NaAgLiRhH6 (P3m1)

NaAgLiRhH6 was modelled from Na2LiRhH6 (P-3m1; itself a constructed crystal) by replacing 50% of the Na by Ag in an ordered pattern.

Method
We optimised the atoms and lattice with plane-wave r2SCAN in our DFT code, keeping the symmetry. We then ran the hybrid HSE06 (our DFT code) on the result. For comparison we relaxed it with PBEsol (VASP).

Computing times, on virtual CPUs of a shared AMD EPYC server
Method | k-points | One run
r2SCAN (our DFT code) | 5×5×5 | 19 s on 1 CPU
PBEsol (VASP) | 5×5×5 | not given
r2SCAN+D3(BJ)-ATM (our DFT code) | 5×5×5 | 9.7 s on 1 CPU
OFR2 (VASP) | 5×5×5 | not given
HSE12s (our DFT code) | 3×3×3 | 25 s on 1 CPU
HSE06 (our DFT code) | 3×3×3 | 30 s on 1 CPU
PBEsol+DMFT (w2dynamics) | 8×10×10 | not given
One run is the wall time to compute the 10-atom cell from scratch, at fixed geometry with those k-points, plus any analysis of its bands, orbitals and charges, which differs between methods. DMFT's k-points and times are for primitive cells, which can have fewer atoms, and one run covers its bands and all the iterations of its loop.

A machine-learned potential finds that this structure, once disturbed, distorts and gains at least 13 meV per atom.

Structure
The crystal is trigonal, P3m1 (No. 156), with a = 5.160 Å, c = 5.062 Å. Its sites are H 3d (0.1488, 0.2976, 0.689), 3d (0.2927, 0.1464, 0.288); Li 1a (0, 0, 0.990); Ag 1b (1/3, 2/3, 0.478); Na 1c (2/3, 1/3, 0.621); Rh 1a (0, 0, 0.482). Ag has 3 H at 1.96 Å.

Stability
At 0 K, r2SCAN finds it unstable, with imaginary vibration at the zone centre (down to 290i cm⁻¹).

Properties
Property | Method and value
Band gap (eV) | r2SCAN gives 2.20, HSE06 gives 2.94, PBEsol gives 1.68
Formation energy (eV/atom) | r2SCAN gives −0.249, PBEsol gives −0.237
Volume per atom (Å³) | r2SCAN gives 11.67, PBEsol gives 11.34
Mean static permittivity | r2SCAN gives 7.5, PBEsol gives 8.0
Bulk modulus (GPa) | PBEsol gives 19
Harmonic-mean electron mass (m_e) | r2SCAN gives 0.543, PBEsol gives 0.538

In r2SCAN the gap is indirect; the valence edge is mainly H s and Ag d; the conduction edge is mainly H s and Rh d. Local-orbital optB88-vdW in the program CP2K has no result, as its relaxation didn't settle in 14 steps. Dynamical mean-field theory (PBEsol+DMFT in w2dynamics; U = 4.5 eV and J = 0.67 eV on Rh d) describes the paramagnet at 600 K. Such results depend on U and J, and a gap is typically 0.6 eV off. The paramagnet is an insulator, whose states are 6% Rh d just below the gap and 23% just above. It has a gap of about 1.8 eV and no large unscreened d moment.